Relaxed point defects in YSc3O6 (P21/m)

Each is one defect in a periodic cell, named by the atoms that it adds and removes. Nearby atoms may have rearranged, and its site needn't be the most stable one. Unless it was free, the lattice is the bulk crystal's, which may come from another functional.

Sc in place of one O atom (O47Sc25Y8, charge +4, atomic moments summing to 0.6 μB), loosely relaxed in r2SCAN:
80
Lattice="-5.9269 0 -8.359 8.6502 -6.3667 0.001 -8.6502 -6.3667 -0.001" pbc="T T T"
Sc -8.778 -8.743 -8.285
Sc -3.381 -7.427 -8.261
Sc -8.695 -5.57 -8.27
Sc 0.235 -5.571 -8.257
Sc -3.378 -3.714 -8.263
Sc -8.781 -2.398 -8.284
O -7.025 -10.417 -7.962
O -7.049 -7.13 -7.999
O 1.627 -7.096 -7.961
O -7.044 -4.02 -8
O -2.644 -5.571 -7.811
O -2.181 -8.774 -7.465
O -10.763 -5.57 -7.46
O -2.181 -2.366 -7.466
Y -5.774 -11.942 -6.758
Y -6.045 -8.762 -6.705
Y -6.044 -2.387 -6.707
Y -6.032 -5.573 -6.613
O -4.134 -10.384 -6.406
O -4.229 -7.205 -6.411
O -4.23 -3.937 -6.413
O -4.133 -0.758 -6.408
O 0.258 -8.772 -6.24
O -8.395 -8.737 -6.24
O -8.358 -5.571 -6.184
O -0.184 -5.571 -6.242
Sc -2.857 -5.571 -5.656
Sc -11.51 -5.57 -5.606
Sc -2.99 -8.796 -5.542
Sc -2.989 -2.346 -5.542
O -6.455 -10.378 -4.997
Sc 0.033 -7.183 -5.002
O 2.196 -7.129 -4.996
Sc 0.033 -3.957 -5.002
Sc -8.476 -7.16 -4.924
O -6.389 -7.209 -4.907
Sc -8.476 -3.978 -4.923
O -6.39 -3.936 -4.905
O -1.907 -10.356 -4.664
O -10.557 -7.153 -4.666
O -1.998 -7.194 -4.66
O -1.998 -3.948 -4.66
O -4.034 -5.571 -3.781
O -4.035 -8.821 -3.659
Sc 2.314 -5.57 -3.692
O -4.037 -2.319 -3.662
O 0.323 -5.573 -3.469
Sc -6.113 -8.787 -3.399
O 0.434 -8.742 -3.403
Sc 2.538 -8.719 -3.398
O -8.161 -5.572 -3.401
Sc -6.088 -5.57 -3.408
O 4.56 -5.572 -3.426
O 0.434 -2.401 -3.403
Sc -2.824 -10.287 -2.808
Sc -3.121 -7.144 -2.783
Sc -3.121 -3.997 -2.783
Sc -2.823 -0.855 -2.809
O -6.132 -7.202 -2.145
O 2.356 -7.013 -2.058
O 2.356 -4.131 -2.059
O -6.132 -3.938 -2.145
O -1.662 -11.939 -1.931
O -1.786 -8.744 -1.895
O -1.845 -5.57 -1.945
O -1.788 -2.4 -1.896
Y -0.115 -7.186 -1.71
Y -0.114 -3.945 -1.711
Y 0.11 -10.351 -1.635
Y -8.538 -7.147 -1.636
Sc 3.784 -5.572 -1.49
O -3.69 -10.422 -0.87
O 4.961 -7.089 -0.869
O -3.757 -7.163 -0.835
O -3.758 -3.979 -0.834
O 1.075 -8.776 -0.356
O -7.396 -5.568 -0.386
O 1.077 -2.362 -0.356
Sc 2.877 -10.401 -0.075
Sc -5.772 -7.107 -0.075

One Y vacancy (O108Sc54Y17, charge -3), relaxed in r2SCAN:
179
Lattice="-8.6502 -9.55 -0.001 2.7233 -9.55 -8.358 5.9269 -9.55 8.359" pbc="T T T"
O -2.147 -15.099 -7.518
Y 2.662 -11.656 -6.735
O -4.071 -20.002 -6.418
O -4.07 -16.606 -6.42
O 0.248 -15.104 -6.203
O 0.226 -11.917 -6.196
Sc -3.157 -18.304 -5.64
Sc -2.899 -15.116 -5.604
Sc -2.915 -11.941 -5.598
Sc 0.129 -16.704 -4.939
Sc 0.171 -13.503 -4.93
O 2.273 -13.519 -4.934
Sc 0.158 -10.327 -4.932
O 2.236 -10.423 -4.845
O 2.235 -7.079 -4.844
O -1.928 -19.878 -4.658
O -1.928 -16.732 -4.658
O -1.899 -13.514 -4.644
O -1.924 -10.376 -4.618
O -4.022 -18.306 -3.661
O -3.999 -15.118 -3.667
O 4.635 -15.13 -3.696
O -4.004 -11.955 -3.692
O 4.649 -11.944 -3.674
Sc 2.552 -8.75 -3.543
O 0.444 -21.495 -3.412
O 0.445 -18.306 -3.411
Sc 2.558 -18.302 -3.437
Sc -6.09 -15.127 -3.405
O 0.445 -15.125 -3.401
Sc 2.558 -15.117 -3.435
Sc -6.076 -11.953 -3.436
O 0.438 -11.963 -3.364
Sc 2.562 -11.925 -3.408
O 0.439 -8.748 -3.394
O 0.433 -5.532 -3.366
Sc -3.004 -23.088 -2.769
Sc -2.995 -19.9 -2.779
Sc -2.992 -16.717 -2.78
Sc 5.652 -16.716 -2.753
Sc -2.992 -13.532 -2.769
Sc -3.027 -10.345 -2.764
O 2.444 -19.899 -2.162
O 2.445 -16.718 -2.159
O -6.099 -10.374 -2.182
O 2.457 -13.551 -2.132
O -6.189 -13.508 -2.125
O 2.459 -10.322 -2.134
O 2.456 -7.177 -2.132
O -1.781 -24.657 -1.96
O -1.764 -21.498 -1.915
O -1.761 -18.314 -1.909
O -1.76 -15.128 -1.907
O -1.782 -11.933 -1.901
O -1.781 -8.746 -1.912
O -1.789 -5.562 -1.914
Y 0.034 -23.109 -1.619
Y 0.04 -19.915 -1.624
Y 0.043 -16.722 -1.628
Y 0.043 -13.53 -1.626
Y 0.043 -10.336 -1.632
Y 0.04 -7.144 -1.629
Y 0.037 -3.949 -1.614
O -3.736 -19.902 -0.854
O 4.886 -19.878 -0.883
O -3.735 -16.721 -0.855
O 4.887 -16.728 -0.879
O -3.739 -13.543 -0.86
O 4.892 -13.521 -0.866
O -3.74 -10.333 -0.836
O -3.741 -7.166 -0.839
O 1.144 -24.715 -0.377
O 1.134 -21.515 -0.373
O 1.124 -18.319 -0.376
O 1.131 -15.127 -0.363
O -7.512 -11.886 -0.366
O 1.14 -11.934 -0.363
O 1.129 -8.742 -0.353
O 1.137 -5.548 -0.361
Sc 2.82 -23.085 -0.077
Sc 2.828 -19.899 -0.093
Sc 2.828 -16.716 -0.095
Sc -5.834 -13.525 -0.067
Sc 2.82 -13.529 -0.077
Sc -5.843 -10.327 -0.071
Sc 2.819 -10.338 -0.091
Sc -5.84 -7.18 -0.071
Sc 2.817 -7.168 -0.088
Sc -2.804 -21.502 0.076
Sc 5.834 -21.466 0.065
Sc -2.796 -18.313 0.078
Sc 5.98 -18.304 0.134
Sc -2.811 -15.129 0.075
Sc 5.838 -15.142 0.069
Sc -2.82 -11.939 0.076
Sc -2.816 -8.746 0.087
Sc -2.817 -5.55 0.073
O 7.372 -19.959 0.271
O 7.375 -16.648 0.275
O -1.143 -23.117 0.364
O -1.128 -19.922 0.373
O -1.128 -16.726 0.373
O -1.135 -13.529 0.374
O -1.131 -10.341 0.37
O -1.134 -7.131 0.369
O -1.149 -3.941 0.367
O 3.755 -21.488 0.845
O 3.702 -18.307 0.797
O 3.747 -15.12 0.847
O -4.872 -11.957 0.84
O -4.892 -15.129 0.85
O 3.751 -11.933 0.854
O -4.907 -8.752 0.893
O 3.755 -8.755 0.854
Y -0.056 -24.948 1.626
Y -0.033 -21.589 1.625
Y 0.004 -18.344 1.643
Y -0.033 -15.134 1.625
Y -0.043 -11.925 1.628
Y -0.045 -8.715 1.63
Y -0.045 -5.471 1.626
O 1.801 -23.073 1.92
O 1.806 -19.904 1.921
O 1.799 -16.715 1.92
O 1.774 -13.526 1.914
O 1.77 -10.342 1.918
O 1.776 -7.159 1.92
O 1.798 -3.991 1.923
O -2.456 -18.318 2.147
O -2.458 -15.127 2.148
O -2.432 -8.742 2.143
O -2.465 -21.507 2.15
O 5.848 -18.301 2.218
O 6.147 -15.135 2.165
O -2.473 -11.933 2.153
Sc 3.133 -18.306 2.742
Sc 3.013 -15.122 2.761
Sc -5.627 -11.941 2.754
Sc 3.006 -11.932 2.762
Sc 3.003 -8.753 2.762
Sc 3.001 -5.574 2.761
O -0.45 -23.099 3.416
Sc -2.549 -19.912 3.426
O -0.438 -19.916 3.393
Sc -2.554 -16.727 3.426
O -0.44 -16.717 3.39
Sc 6.085 -16.727 3.428
Sc 6.098 -13.551 3.431
Sc -2.564 -13.533 3.424
O -0.451 -13.521 3.394
Sc -2.598 -10.327 3.419
O -0.46 -10.342 3.402
O -0.458 -7.149 3.405
O -4.631 -16.721 3.677
O 3.999 -16.674 3.736
O -4.623 -13.554 3.7
O 4.01 -13.519 3.679
O 4.017 -10.343 3.674
O 1.935 -18.304 4.647
O 1.916 -15.105 4.65
O 1.908 -11.929 4.654
O 1.914 -8.754 4.659
O -2.247 -18.307 4.932
Sc -0.137 -18.31 4.948
O -2.262 -15.136 4.948
Sc -0.15 -15.117 4.922
Sc -0.167 -11.935 4.925
O -2.265 -21.472 4.957
Sc 2.897 -16.707 5.595
Sc 2.927 -13.52 5.585
Sc 2.929 -10.342 5.604
O -0.17 -16.684 6.174
O -0.27 -13.528 6.201
O 4.143 -11.952 6.392
O 4.181 -8.754 6.407
Y -2.669 -19.863 6.757
Y -2.67 -16.747 6.759
O 2.164 -13.526 7.474
O -1.46 -18.302 7.85
